Relaxed structures: P42/mnm SnO2(100) on P-3m1 Mg3Sb2(0001)

5 cells of SnO2(100) on 4 of Mg3Sb2(0001), with [010] along [11-20]; the film is strained by −1.4% and −4.1% in the plane and +3.6% along its normal. The learned potential PET-MAD placed the film on the substrate, for up to three pairs of terminations. DFT then relaxed up to 6 Å on each side of the interface, with the rest of the substrate held and the rest of the film rigid, and the same atoms of each slab alone.

The interface (48 Mg, 80 O, 32 Sb and 40 Sn atoms), relaxed in r2SCAN+rVV10:
200
Lattice="4.5591 0 0 0 15.793 0 0 0 61.44" pbc="T T F"
Mg 2.277 1.322 6.936
Mg 4.557 5.27 6.936
Mg 2.277 9.219 6.936
Mg 4.557 13.167 6.936
Sb 4.557 2.638 7.648
Sb 2.278 6.586 7.648
Sb 4.557 10.534 7.648
Sb 2.278 14.483 7.648
Mg 0.008 0.003 9.385
Mg 2.287 3.952 9.385
Mg 0.008 7.9 9.385
Mg 2.287 11.848 9.385
Sb 2.28 1.315 10.973
Sb 0.001 5.263 10.973
Sb 2.28 9.211 10.973
Sb 0.001 13.16 10.973
Mg 0 2.632 11.979
Mg 2.28 6.58 11.979
Mg 0 10.529 11.979
Mg 2.28 14.477 11.979
Mg 2.28 1.316 13.896
Mg 0 5.264 13.896
Mg 2.28 9.213 13.896
Mg 0 13.161 13.896
Sb 0 2.632 14.902
Sb 2.28 6.58 14.902
Sb 0 10.529 14.902
Sb 2.28 14.477 14.902
Mg 0 0 16.539
Mg 2.28 3.948 16.539
Mg 0 7.897 16.539
Mg 2.28 11.845 16.539
Sb 2.28 1.316 18.177
Sb 0 5.264 18.177
Sb 2.28 9.213 18.177
Sb 0 13.161 18.177
Mg 0 2.632 19.182
Mg 2.28 6.58 19.182
Mg 0 10.529 19.182
Mg 2.28 14.477 19.182
Mg 2.28 1.316 21.1
Mg 0 5.264 21.1
Mg 2.28 9.213 21.1
Mg 0 13.161 21.1
Sb 0 2.632 22.105
Sb 2.28 6.58 22.105
Sb 0 10.529 22.105
Sb 2.28 14.477 22.105
Mg 0 0 23.743
Mg 2.28 3.948 23.743
Mg 0 7.897 23.743
Mg 2.28 11.845 23.743
Sb 2.28 1.316 25.38
Sb 0 5.264 25.38
Sb 2.28 9.213 25.38
Sb 0 13.161 25.38
Mg 0 2.632 26.385
Mg 2.28 6.58 26.385
Mg 0 10.529 26.385
Mg 2.28 14.477 26.385
Mg 2.28 1.316 28.303
Mg 0 5.264 28.303
Mg 2.28 9.213 28.303
Mg 0 13.161 28.303
Sb 0.007 2.59 29.316
Sb 2.266 6.597 29.253
Sb 2.262 14.512 29.278
Sb 4.557 10.514 29.369
Mg 4.548 7.738 30.836
Mg 2.295 3.898 30.91
Mg 2.224 12.059 30.958
Mg 4.509 15.496 31.018
Sb 4.446 5.214 32.333
Sb 4.432 13.033 32.582
Sb 3.084 1.467 32.87
Sb 3.18 9.066 33
Mg 2.103 6.483 33.314
Mg 0.783 2.995 33.659
Mg 0.872 10.557 33.669
Mg 1.942 14.458 33.746
O 1.786 6.506 35.224
O 1.684 3.501 35.304
O 2.075 13.02 35.269
O 1.803 15.748 35.314
O 1.5 10.045 35.452
Sn 2.672 1.799 35.986
Sn 2.631 8.258 35.99
Sn 2.623 5.02 36.287
Sn 2.612 11.406 36.362
Sn 2.715 14.478 36.538
O 3.71 3.427 36.972
O 3.687 6.636 36.997
O 3.664 9.811 37.038
O 3.759 0.304 37.074
O 3.798 12.894 37.165
O 1.421 1.855 37.716
O 1.38 8.193 37.694
O 1.378 5.037 37.839
O 1.411 11.406 37.952
O 1.391 14.47 37.991
Sn 0.405 3.439 38.639
Sn 0.383 6.629 38.648
Sn 0.421 9.743 38.647
Sn 0.436 0.342 38.705
Sn 0.373 12.916 38.847
O 3.988 5.026 39.547
O 4.007 1.887 39.575
O 4.004 8.199 39.563
O 3.985 11.306 39.606
O 3.963 14.544 39.584
O 1.728 3.444 40.227
O 1.726 6.62 40.227
O 1.722 9.765 40.24
O 1.721 0.303 40.269
O 1.716 12.931 40.321
Sn 2.672 1.874 41.157
Sn 2.672 5.033 41.157
Sn 2.672 8.192 41.157
Sn 2.672 11.35 41.157
Sn 2.672 14.509 41.157
O 3.573 0.3 42.101
O 3.573 3.458 42.101
O 3.573 6.617 42.101
O 3.573 9.775 42.101
O 3.573 12.934 42.101
O 1.294 1.879 42.674
O 1.294 5.038 42.674
O 1.294 8.197 42.674
O 1.294 11.355 42.674
O 1.294 14.514 42.674
Sn 0.392 0.295 43.618
Sn 0.392 3.454 43.618
Sn 0.392 6.613 43.618
Sn 0.392 9.771 43.618
Sn 0.392 12.93 43.618
O 4.046 1.87 44.56
O 4.046 5.029 44.56
O 4.046 8.188 44.56
O 4.046 11.346 44.56
O 4.046 14.505 44.56
O 1.767 0.291 45.137
O 1.767 3.449 45.137
O 1.767 6.608 45.137
O 1.767 9.766 45.137
O 1.767 12.925 45.137
Sn 2.672 1.874 46.079
Sn 2.672 5.033 46.079
Sn 2.672 8.192 46.079
Sn 2.672 11.35 46.079
Sn 2.672 14.509 46.079
O 3.573 0.3 47.024
O 3.573 3.458 47.024
O 3.573 6.617 47.024
O 3.573 9.775 47.024
O 3.573 12.934 47.024
O 1.294 1.879 47.597
O 1.294 5.038 47.597
O 1.294 8.197 47.597
O 1.294 11.355 47.597
O 1.294 14.514 47.597
Sn 0.392 0.295 48.541
Sn 0.392 3.454 48.541
Sn 0.392 6.613 48.541
Sn 0.392 9.771 48.541
Sn 0.392 12.93 48.541
O 4.011 1.875 49.442
O 4.011 5.033 49.442
O 4.011 8.192 49.442
O 4.011 11.351 49.442
O 4.011 14.509 49.442
O 1.729 0.295 50.099
O 1.729 3.453 50.099
O 1.729 6.612 50.099
O 1.729 9.771 50.099
O 1.729 12.929 50.099
Sn 2.681 1.874 50.997
Sn 2.681 5.033 50.997
Sn 2.681 8.191 50.997
Sn 2.681 11.35 50.997
Sn 2.681 14.508 50.997
O 3.679 0.295 51.854
O 3.679 3.454 51.854
O 3.679 6.613 51.854
O 3.679 9.771 51.854
O 3.679 12.93 51.854
O 1.46 1.874 52.633
O 1.46 5.033 52.633
O 1.46 8.192 52.633
O 1.46 11.35 52.633
O 1.46 14.509 52.633
Sn 0.343 0.295 53.472
Sn 0.343 3.454 53.472
Sn 0.343 6.612 53.472
Sn 0.343 9.771 53.472
Sn 0.343 12.93 53.472
O 4.264 1.874 54.501
O 4.264 5.033 54.501
O 4.264 8.191 54.501
O 4.264 11.35 54.501
O 4.264 14.508 54.501

The strained slab of P42/mnm SnO2(100) alone (80 O and 40 Sn atoms), relaxed in r2SCAN+rVV10:
120
Lattice="4.5591 0 0 0 15.793 0 0 0 33.6" pbc="T T F"
O 1.941 0.287 7.153
O 1.941 3.446 7.153
O 1.942 6.605 7.153
O 1.941 9.763 7.153
O 1.942 12.922 7.153
Sn 2.585 1.867 8.179
Sn 2.585 5.025 8.179
Sn 2.585 8.184 8.179
Sn 2.585 11.342 8.179
Sn 2.585 14.501 8.179
O 3.709 0.287 9.017
O 3.708 3.446 9.017
O 3.708 6.605 9.017
O 3.709 9.763 9.017
O 3.708 12.922 9.017
O 1.367 1.867 9.794
O 1.367 5.025 9.794
O 1.367 8.184 9.794
O 1.367 11.342 9.794
O 1.367 14.501 9.794
Sn 0.367 0.287 10.653
Sn 0.367 3.446 10.653
Sn 0.367 6.605 10.653
Sn 0.367 9.763 10.653
Sn 0.367 12.922 10.653
O 3.976 1.867 11.553
O 3.976 5.025 11.553
O 3.976 8.184 11.553
O 3.976 11.343 11.553
O 3.975 14.501 11.553
O 1.697 0.287 12.206
O 1.697 3.446 12.206
O 1.697 6.604 12.206
O 1.697 9.763 12.206
O 1.697 12.922 12.205
Sn 2.639 1.866 13.108
Sn 2.639 5.025 13.108
Sn 2.639 8.183 13.108
Sn 2.639 11.342 13.108
Sn 2.639 14.501 13.108
O 3.541 0.292 14.053
O 3.541 3.45 14.053
O 3.541 6.609 14.053
O 3.541 9.767 14.053
O 3.541 12.926 14.053
O 1.261 1.871 14.626
O 1.261 5.03 14.626
O 1.261 8.188 14.626
O 1.261 11.347 14.626
O 1.261 14.505 14.626
Sn 0.359 0.287 15.57
Sn 0.359 3.446 15.57
Sn 0.359 6.604 15.57
Sn 0.359 9.763 15.57
Sn 0.359 12.922 15.57
O 4.013 1.862 16.512
O 4.013 5.021 16.512
O 4.013 8.179 16.512
O 4.013 11.338 16.512
O 4.013 14.497 16.512
O 1.734 0.282 17.089
O 1.734 3.441 17.089
O 1.734 6.6 17.089
O 1.734 9.758 17.089
O 1.734 12.917 17.089
Sn 2.639 1.866 18.031
Sn 2.639 5.025 18.031
Sn 2.639 8.183 18.031
Sn 2.639 11.342 18.031
Sn 2.639 14.501 18.031
O 3.541 0.292 18.976
O 3.541 3.45 18.976
O 3.541 6.609 18.976
O 3.541 9.767 18.976
O 3.541 12.926 18.976
O 1.261 1.871 19.549
O 1.261 5.03 19.549
O 1.261 8.188 19.549
O 1.261 11.347 19.549
O 1.261 14.505 19.549
Sn 0.359 0.287 20.492
Sn 0.359 3.446 20.492
Sn 0.359 6.604 20.492
Sn 0.359 9.763 20.492
Sn 0.359 12.922 20.492
O 3.978 1.867 21.393
O 3.978 5.025 21.393
O 3.978 8.184 21.393
O 3.978 11.342 21.393
O 3.978 14.501 21.393
O 1.697 0.287 22.051
O 1.697 3.445 22.051
O 1.697 6.604 22.051
O 1.697 9.762 22.051
O 1.697 12.921 22.051
Sn 2.648 1.866 22.948
Sn 2.648 5.024 22.948
Sn 2.648 8.183 22.948
Sn 2.648 11.342 22.948
Sn 2.648 14.5 22.948
O 3.646 0.287 23.805
O 3.646 3.446 23.805
O 3.646 6.604 23.805
O 3.646 9.763 23.805
O 3.646 12.922 23.805
O 1.427 1.866 24.584
O 1.427 5.025 24.584
O 1.427 8.183 24.584
O 1.427 11.342 24.584
O 1.427 14.501 24.584
Sn 0.31 0.287 25.424
Sn 0.31 3.445 25.424
Sn 0.31 6.604 25.424
Sn 0.31 9.763 25.424
Sn 0.31 12.921 25.424
O 4.231 1.866 26.452
O 4.231 5.024 26.452
O 4.231 8.183 26.452
O 4.231 11.342 26.452
O 4.231 14.5 26.452
